Relaxed structures from a DFT study of interstitial Cu at the 30° Shockley partial in Si (Fd-3m)

They can include metastable forms and reference structures, such as a clean host or a free molecule. Learned potentials proposed many of the starting structures, and made any amorphous part.

The defect in the dipole's cell (CuSi576, charge -1), relaxed in r2SCAN:
577
Lattice="20.5541 -18.8822 0.9265 19.5229 18.8822 -0.7957 0 0 15.3992" pbc="T T T"
Si 11.984 6.654 -0.264
Si 11.99 9.033 -0.311
Si 27.565 9.826 -0.262
Si 25.381 6.674 -0.173
Si 25.36 9.022 -0.181
Si 14.23 9.814 -0.195
Si 14.257 12.181 -0.172
Si 16.55 3.535 -0.08
Si 23.226 3.533 -0.07
Si 16.498 5.892 -0.146
Si 23.17 5.885 -0.122
Si 18.723 6.671 -0.119
Si 18.704 9.028 -0.134
Si 20.928 9.81 -0.13
Si 20.936 12.167 -0.101
Si 16.498 12.959 -0.109
Si 23.156 12.953 -0.127
Si 23.191 15.309 -0.061
Si 21.017 2.743 -0.043
Si 16.558 15.319 -0.033
Si 18.8 16.109 -0.009
Si 12.379 -0.408 0.146
Si 18.914 -0.395 0.086
Si 14.551 0.392 0.073
Si 21.119 0.389 0.064
Si 25.757 -2.744 0.249
Si 12.421 -2.776 0.271
Si 28.083 -6.666 0.406
Si 10.286 -6.032 0.44
Si 10.283 -3.724 0.441
Si 30.323 -3.451 0.441
Si 30.316 -5.849 0.529
Si 8.046 -6.724 0.559
Si 5.875 -2.77 0.675
Si 32.562 -2.699 0.794
Si 5.95 -0.388 0.853
Si 3.785 0.413 0.946
Si 39.552 -0.405 1.075
Si 37.362 0.398 1.129
Si 32.762 -0.371 1.234
Si 4.062 2.768 1.167
Si 6.331 3.534 1.248
Si 6.376 5.898 1.324
Si 33.113 3.609 1.443
Si 33.13 5.948 1.484
Si 8.625 6.652 1.525
Si 28.699 6.717 1.611
Si 28.686 9.056 1.634
Si 10.879 9.839 1.591
Si 9.184 -0.621 1.722
Si 10.949 2.697 1.686
Si 30.904 2.869 1.658
Si 13.135 5.882 1.687
Si 26.503 5.897 1.739
Si 15.354 9.033 1.743
Si 13.173 3.52 1.768
Si 26.548 3.543 1.789
Si 19.84 5.884 1.815
Si 15.366 6.672 1.764
Si 22.058 6.668 1.804
Si 22.035 9.021 1.791
Si 17.587 9.814 1.788
Si 24.251 9.803 1.754
Si 17.604 12.174 1.818
Si 24.251 12.152 1.779
Si 19.834 12.957 1.835
Si 28.827 -0.384 1.938
Si 24.473 0.392 1.944
Si 17.679 2.747 1.867
Si 24.349 2.746 1.855
Si 19.896 3.529 1.871
Si 19.886 15.314 1.908
Si 22.111 16.11 1.889
Si 15.596 -0.397 2.047
Si 22.269 -0.398 1.983
Si 11.245 0.371 2.043
Si 17.802 0.394 2.008
Si 17.962 -16.113 2.101
Si 20.187 -15.316 2.083
Si 20.178 -3.532 2.117
Si 15.725 -2.751 2.133
Si 22.396 -2.75 2.121
Si 20.238 -12.959 2.155
Si 15.819 -12.155 2.208
Si 22.468 -12.175 2.172
Si 15.82 -9.806 2.234
Si 22.486 -9.815 2.202
Si 18.036 -9.023 2.197
Si 24.719 -9.036 2.249
Si 18.015 -6.67 2.184
Si 24.71 -6.673 2.227
Si 13.569 -5.903 2.247
Si 20.233 -5.887 2.174
Si 13.526 -3.55 2.197
Si 26.905 -3.523 2.217
Si 26.942 -5.886 2.304
Si 9.168 -2.881 2.332
Si 29.131 -2.707 2.3
Si 30.877 0.611 2.279
Si 29.202 -9.848 2.407
Si 11.385 -9.063 2.352
Si 11.373 -6.725 2.375
Si 31.456 -6.667 2.474
Si 6.94 -5.953 2.503
Si 6.959 -3.614 2.55
Si 33.698 -5.899 2.668
Si 33.745 -3.531 2.72
Si 7.254 0.369 2.702
Si 36.009 -2.767 2.824
Si 2.716 -0.403 2.866
Si 0.527 0.402 2.918
Si 36.268 -0.411 3.037
Si 34.103 0.402 3.114
Si 7.476 2.71 3.156
Si 34.202 2.773 3.32
Si 32.025 6.719 3.428
Si 9.747 3.437 3.542
Si 29.791 3.717 3.548
Si 9.752 5.828 3.483
Si 29.785 6.026 3.548
Si 11.992 9.028 3.542
Si 11.989 6.649 3.587
Si 27.579 9.814 3.586
Si 14.317 2.739 3.734
Si 27.652 2.768 3.716
Si 16.492 5.886 3.705
Si 23.18 5.886 3.725
Si 18.718 6.67 3.732
Si 25.391 6.676 3.673
Si 18.703 9.027 3.715
Si 25.366 9.027 3.667
Si 14.229 9.818 3.657
Si 20.928 9.811 3.719
Si 14.248 12.189 3.678
Si 20.942 12.169 3.748
Si 16.49 12.962 3.745
Si 23.165 12.956 3.72
Si 27.699 0.398 3.841
Si 21.025 2.745 3.805
Si 16.543 3.529 3.772
Si 23.234 3.532 3.778
Si 16.547 15.322 3.82
Si 23.214 15.313 3.785
Si 18.787 16.11 3.846
Si 18.955 -0.393 3.925
Si 25.525 -0.396 3.916
Si 21.159 0.392 3.905
Si 21.274 -16.112 4.001
Si 16.883 -15.306 4.049
Si 23.516 -15.317 4.026
Si 19.056 -2.747 4.031
Si 14.438 0.389 3.954
Si 16.918 -12.951 4.115
Si 23.575 -12.958 4.1
Si 19.136 -12.166 4.089
Si 19.146 -9.81 4.119
Si 21.369 -9.028 4.123
Si 21.351 -6.672 4.108
Si 16.902 -5.889 4.11
Si 23.577 -5.894 4.136
Si 16.848 -3.536 4.057
Si 23.527 -3.537 4.069
Si 12.414 -2.772 4.128
Si 25.748 -2.744 4.106
Si 12.225 -0.426 4.052
Si 25.817 -12.182 4.166
Si 12.506 -9.832 4.249
Si 25.844 -9.815 4.188
Si 14.711 -9.026 4.169
Si 14.692 -6.677 4.16
Si 28.085 -9.034 4.304
Si 28.094 -6.653 4.255
Si 10.243 -5.912 4.297
Si 10.223 -3.551 4.304
Si 30.348 -3.447 4.285
Si 8.043 -6.722 4.41
Si 30.334 -5.836 4.354
Si 5.917 -2.789 4.519
Si 32.634 -2.728 4.647
Si 6.131 -0.427 4.642
Si 30.932 0.619 4.732
Si 3.923 0.395 4.751
Si 32.986 -0.397 5.019
Si 39.486 -0.404 4.959
Si 37.29 0.398 5.018
Si 4.082 2.759 5.007
Si 6.345 3.524 5.082
Si 6.385 5.893 5.165
Si 33.131 3.621 5.26
Si 33.137 5.956 5.331
Si 30.93 2.871 5.381
Si 8.631 6.651 5.369
Si 10.875 9.847 5.437
Si 13.127 5.869 5.541
Si 28.693 6.729 5.508
Si 28.684 9.064 5.507
Si 10.922 2.683 5.551
Si 13.159 3.503 5.623
Si 26.542 3.548 5.641
Si 26.498 5.901 5.596
Si 15.36 6.662 5.615
Si 22.06 6.667 5.649
Si 15.354 9.025 5.589
Si 22.035 9.02 5.639
Si 17.586 9.81 5.637
Si 24.25 9.803 5.601
Si 24.247 12.15 5.633
Si 28.984 -0.355 5.701
Si 17.684 2.747 5.713
Si 24.344 2.749 5.712
Si 19.899 3.531 5.719
Si 19.843 5.885 5.661
Si 17.606 12.17 5.663
Si 19.837 12.956 5.681
Si 19.894 15.314 5.75
Si 22.122 16.111 5.73
Si 17.827 0.395 5.83
Si 24.445 0.395 5.838
Si 20.179 -15.316 5.94
Si 15.631 -0.398 5.852
Si 22.248 -0.398 5.861
Si 17.951 -16.115 5.958
Si 20.234 -12.958 6.008
Si 22.464 -12.17 6.025
Si 18.037 -9.021 6.049
Si 18.014 -6.669 6.038
Si 20.231 -5.887 6.027
Si 13.532 -3.553 6.046
Si 20.175 -3.532 5.969
Si 15.729 -2.752 5.974
Si 22.391 -2.751 5.974
Si 11.089 0.351 5.993
Si 15.825 -12.15 6.054
Si 15.822 -9.802 6.085
Si 22.487 -9.81 6.052
Si 24.721 -9.029 6.1
Si 24.716 -6.665 6.076
Si 13.574 -5.906 6.09
Si 26.919 -3.506 6.067
Si 29.158 -2.687 6.136
Si 11.385 -9.064 6.178
Si 11.377 -6.728 6.176
Si 26.951 -5.874 6.151
Si 29.202 -9.847 6.256
Si 31.444 -6.652 6.324
Si 9.143 -2.871 6.311
Si 6.934 -5.956 6.359
Si 6.942 -3.619 6.43
Si 33.689 -5.891 6.523
Si 33.727 -3.522 6.598
Si 35.991 -2.762 6.679
Si 2.774 -0.401 6.661
Si 0.579 0.401 6.725
Si 7.091 0.398 6.655
Si 36.152 -0.397 6.934
Si 9.141 -0.618 6.966
Si 33.944 0.42 7.037
Si 7.447 2.728 7.026
Si 34.155 2.783 7.169
Si 9.745 5.834 7.337
Si 32.027 6.722 7.277
Si 9.732 3.446 7.398
Si 29.845 3.56 7.379
Si 29.826 5.917 7.388
Si 11.984 6.654 7.435
Si 11.991 9.034 7.388
Si 27.565 9.828 7.439
Si 25.379 6.679 7.523
Si 25.359 9.026 7.516
Si 14.231 9.814 7.501
Si 14.254 12.182 7.523
Si 27.852 0.422 7.646
Si 14.331 2.738 7.58
Si 27.659 2.769 7.56
Si 16.551 3.534 7.62
Si 23.227 3.534 7.631
Si 16.499 5.89 7.554
Si 23.171 5.886 7.577
Si 18.723 6.672 7.58
Si 18.704 9.029 7.565
Si 20.928 9.81 7.569
Si 20.936 12.167 7.599
Si 16.496 12.958 7.589
Si 23.156 12.953 7.572
Si 23.193 15.309 7.639
Si 25.638 -0.39 7.737
Si 21.018 2.744 7.657
Si 16.553 15.318 7.664
Si 18.797 16.109 7.688
Si 21.287 -16.113 7.844
Si 12.379 -0.409 7.846
Si 18.914 -0.395 7.785
Si 14.551 0.391 7.774
Si 21.119 0.391 7.766
Si 16.858 -15.316 7.903
Si 23.527 -15.32 7.866
Si 23.58 -12.96 7.944
Si 19.129 -12.171 7.941
Si 16.839 -3.534 7.909
Si 23.532 -3.53 7.916
Si 19.047 -2.747 7.882
Si 16.907 -12.958 7.967
Si 25.823 -12.189 8.01
Si 19.145 -9.813 7.969
Si 25.845 -9.819 8.035
Si 14.706 -9.029 8.02
Si 21.369 -9.028 7.974
Si 14.682 -6.679 8.013
Si 21.356 -6.67 7.957
Si 16.892 -5.888 7.962
Si 23.582 -5.888 7.985
Si 12.421 -2.776 7.971
Si 25.758 -2.74 7.955
Si 12.492 -9.815 8.099
Si 28.087 -6.653 8.109
Si 10.287 -6.032 8.14
Si 10.283 -3.724 8.141
Si 28.083 -9.035 8.154
Si 30.322 -5.83 8.212
Si 30.325 -3.437 8.151
Si 8.046 -6.723 8.259
Si 5.877 -2.77 8.376
Si 32.597 -2.714 8.528
Si 5.951 -0.389 8.552
Si 3.787 0.413 8.644
Si 39.545 -0.404 8.772
Si 37.352 0.398 8.826
Si 4.063 2.768 8.867
Si 6.331 3.534 8.948
Si 32.821 -0.373 8.977
Si 6.376 5.899 9.024
Si 33.112 3.609 9.136
Si 33.132 5.948 9.182
Si 8.625 6.653 9.223
Si 30.9 2.883 9.345
Si 28.698 6.722 9.312
Si 28.686 9.059 9.335
Si 10.875 9.846 9.286
Si 9.185 -0.621 9.422
Si 10.949 2.697 9.385
Si 13.135 5.883 9.386
Si 26.5 5.906 9.435
Si 15.355 9.033 9.44
Si 13.173 3.519 9.467
Si 26.545 3.556 9.486
Si 19.841 5.885 9.514
Si 15.366 6.671 9.462
Si 22.058 6.668 9.503
Si 22.036 9.02 9.491
Si 17.587 9.814 9.487
Si 24.251 9.803 9.453
Si 17.603 12.173 9.517
Si 24.252 12.152 9.479
Si 19.833 12.957 9.533
Si 24.485 0.393 9.646
Si 17.68 2.746 9.567
Si 24.351 2.748 9.554
Si 19.897 3.53 9.571
Si 19.884 15.314 9.606
Si 22.11 16.11 9.588
Si 15.597 -0.398 9.747
Si 22.276 -0.396 9.681
Si 28.831 -0.367 9.657
Si 11.245 0.371 9.742
Si 17.802 0.393 9.708
Si 17.96 -16.114 9.799
Si 20.186 -15.317 9.782
Si 20.177 -3.531 9.815
Si 15.725 -2.751 9.833
Si 22.394 -2.75 9.82
Si 20.238 -12.959 9.855
Si 15.82 -12.155 9.908
Si 22.468 -12.174 9.872
Si 15.821 -9.806 9.933
Si 22.486 -9.814 9.901
Si 18.037 -9.022 9.896
Si 24.719 -9.034 9.949
Si 18.016 -6.669 9.884
Si 24.71 -6.671 9.927
Si 13.569 -5.903 9.947
Si 20.233 -5.885 9.874
Si 13.527 -3.55 9.897
Si 26.9 -3.518 9.925
Si 30.897 0.627 9.944
Si 26.941 -5.882 10.008
Si 9.169 -2.881 10.033
Si 29.123 -2.698 10.01
Si 29.199 -9.846 10.108
Si 11.386 -9.061 10.053
Si 11.374 -6.723 10.076
Si 31.446 -6.654 10.173
Si 6.94 -5.953 10.204
Si 6.96 -3.615 10.251
Si 33.696 -5.902 10.366
Si 33.733 -3.536 10.444
Si 7.254 0.369 10.402
Si 36.003 -2.771 10.522
Si 2.716 -0.403 10.562
Si 0.526 0.401 10.613
Si 36.274 -0.414 10.745
Si 34.107 0.384 10.839
Si 7.476 2.71 10.856
Si 34.195 2.764 11.011
Si 32.026 6.718 11.127
Si 9.747 3.437 11.241
Si 29.792 3.715 11.244
Si 9.752 5.829 11.182
Si 29.787 6.024 11.247
Si 11.99 9.034 11.239
Si 11.987 6.653 11.284
Si 27.58 9.813 11.289
Si 14.317 2.739 11.433
Si 27.647 2.783 11.409
Si 16.493 5.887 11.404
Si 23.18 5.885 11.425
Si 18.719 6.67 11.431
Si 25.391 6.678 11.372
Si 18.703 9.027 11.415
Si 25.365 9.028 11.367
Si 14.229 9.817 11.353
Si 20.928 9.811 11.419
Si 14.248 12.185 11.38
Si 20.942 12.169 11.447
Si 16.49 12.958 11.445
Si 23.165 12.954 11.42
Si 21.027 2.745 11.504
Si 16.543 3.529 11.471
Si 23.235 3.532 11.477
Si 16.541 15.318 11.523
Si 23.213 15.312 11.484
Si 18.783 16.109 11.544
Si 18.956 -0.393 11.623
Si 25.532 -0.391 11.618
Si 21.159 0.392 11.601
Si 27.702 0.427 11.551
Si 21.273 -16.113 11.7
Si 16.879 -15.312 11.747
Si 23.515 -15.318 11.725
Si 19.056 -2.746 11.731
Si 14.439 0.389 11.654
Si 16.915 -12.956 11.814
Si 23.574 -12.959 11.8
Si 19.134 -12.169 11.789
Si 19.145 -9.812 11.818
Si 21.369 -9.028 11.823
Si 21.352 -6.671 11.808
Si 16.902 -5.889 11.81
Si 23.577 -5.891 11.837
Si 16.849 -3.537 11.757
Si 23.523 -3.534 11.765
Si 12.415 -2.772 11.828
Si 25.739 -2.736 11.81
Si 12.226 -0.426 11.752
Si 25.817 -12.183 11.866
Si 12.507 -9.833 11.948
Si 25.843 -9.815 11.888
Si 14.712 -9.026 11.868
Si 14.692 -6.677 11.86
Si 28.082 -9.033 12.005
Si 28.09 -6.653 11.959
Si 10.243 -5.912 11.997
Si 10.224 -3.551 12.005
Si 30.332 -3.45 11.99
Si 8.044 -6.723 12.112
Si 30.327 -5.835 12.062
Si 5.916 -2.789 12.218
Si 6.13 -0.426 12.341
Si 32.612 -2.733 12.376
Si 3.922 0.395 12.449
Si 30.936 0.615 12.405
Si 39.493 -0.404 12.657
Si 37.301 0.398 12.721
Si 4.081 2.759 12.706
Si 32.97 -0.417 12.763
Si 6.344 3.524 12.781
Si 6.384 5.892 12.865
Si 33.133 3.612 12.959
Si 33.137 5.95 13.028
Si 30.932 2.862 13.075
Si 8.63 6.651 13.069
Si 10.873 9.848 13.137
Si 13.125 5.872 13.239
Si 28.695 6.721 13.21
Si 28.686 9.058 13.208
Si 10.921 2.684 13.25
Si 13.158 3.505 13.321
Si 26.54 3.551 13.34
Si 26.496 5.902 13.296
Si 15.36 6.665 13.313
Si 22.06 6.667 13.349
Si 15.352 9.028 13.29
Si 22.035 9.019 13.339
Si 17.586 9.81 13.337
Si 24.25 9.8 13.303
Si 24.247 12.149 13.333
Si 29.004 -0.356 13.431
Si 17.684 2.748 13.413
Si 24.344 2.748 13.412
Si 19.9 3.531 13.418
Si 19.843 5.885 13.361
Si 17.606 12.17 13.365
Si 19.837 12.956 13.38
Si 19.891 15.314 13.448
Si 22.12 16.111 13.428
Si 17.828 0.396 13.528
Si 24.441 0.394 13.534
Si 20.179 -15.316 13.639
Si 15.632 -0.398 13.551
Si 22.246 -0.399 13.557
Si 17.951 -16.114 13.657
Si 20.234 -12.958 13.707
Si 22.463 -12.171 13.725
Si 18.037 -9.022 13.748
Si 18.014 -6.67 13.738
Si 20.231 -5.887 13.726
Si 13.533 -3.553 13.746
Si 20.176 -3.533 13.669
Si 15.73 -2.752 13.674
Si 22.391 -2.752 13.674
Si 11.089 0.352 13.693
Si 15.824 -12.153 13.754
Si 15.822 -9.804 13.784
Si 22.486 -9.811 13.751
Si 24.719 -9.029 13.8
Si 24.717 -6.666 13.777
Si 13.575 -5.906 13.789
Si 26.917 -3.507 13.758
Si 11.386 -9.066 13.877
Si 11.377 -6.729 13.876
Si 26.949 -5.878 13.857
Si 29.169 -2.693 13.852
Si 29.201 -9.849 13.956
Si 31.441 -6.653 14.034
Si 9.142 -2.87 14.011
Si 6.934 -5.956 14.059
Si 6.941 -3.619 14.129
Si 33.693 -5.9 14.23
Si 33.728 -3.535 14.304
Si 35.99 -2.764 14.385
Si 2.775 -0.401 14.36
Si 0.581 0.401 14.426
Si 7.09 0.398 14.355
Cu 31.123 -1.099 14.585
Si 36.169 -0.401 14.638
Si 9.14 -0.618 14.666
Si 7.447 2.728 14.726
Si 33.964 0.424 14.75
Si 34.158 2.788 14.873
Si 9.745 5.835 15.037
Si 32.027 6.716 14.975
Si 9.731 3.446 15.098
Si 29.849 3.537 15.083
Si 29.828 5.901 15.089
Si 27.829 0.415 15.342
Si 14.33 2.739 15.279
Si 27.656 2.762 15.257
Si 25.619 -0.394 15.432
Si 21.286 -16.113 15.543
Si 16.861 -15.314 15.603
Si 23.526 -15.321 15.566
Si 23.579 -12.962 15.643
Si 19.13 -12.17 15.641
Si 16.84 -3.535 15.609
Si 23.533 -3.532 15.616
Si 19.049 -2.748 15.583
Si 16.908 -12.957 15.667
Si 25.82 -12.192 15.71
Si 19.145 -9.813 15.669
Si 25.843 -9.823 15.735
Si 14.705 -9.031 15.719
Si 21.369 -9.029 15.673
Si 14.681 -6.681 15.713
Si 21.355 -6.671 15.657
Si 16.892 -5.889 15.661
Si 23.582 -5.89 15.685
Si 12.491 -9.819 15.798
Si 28.079 -9.04 15.852
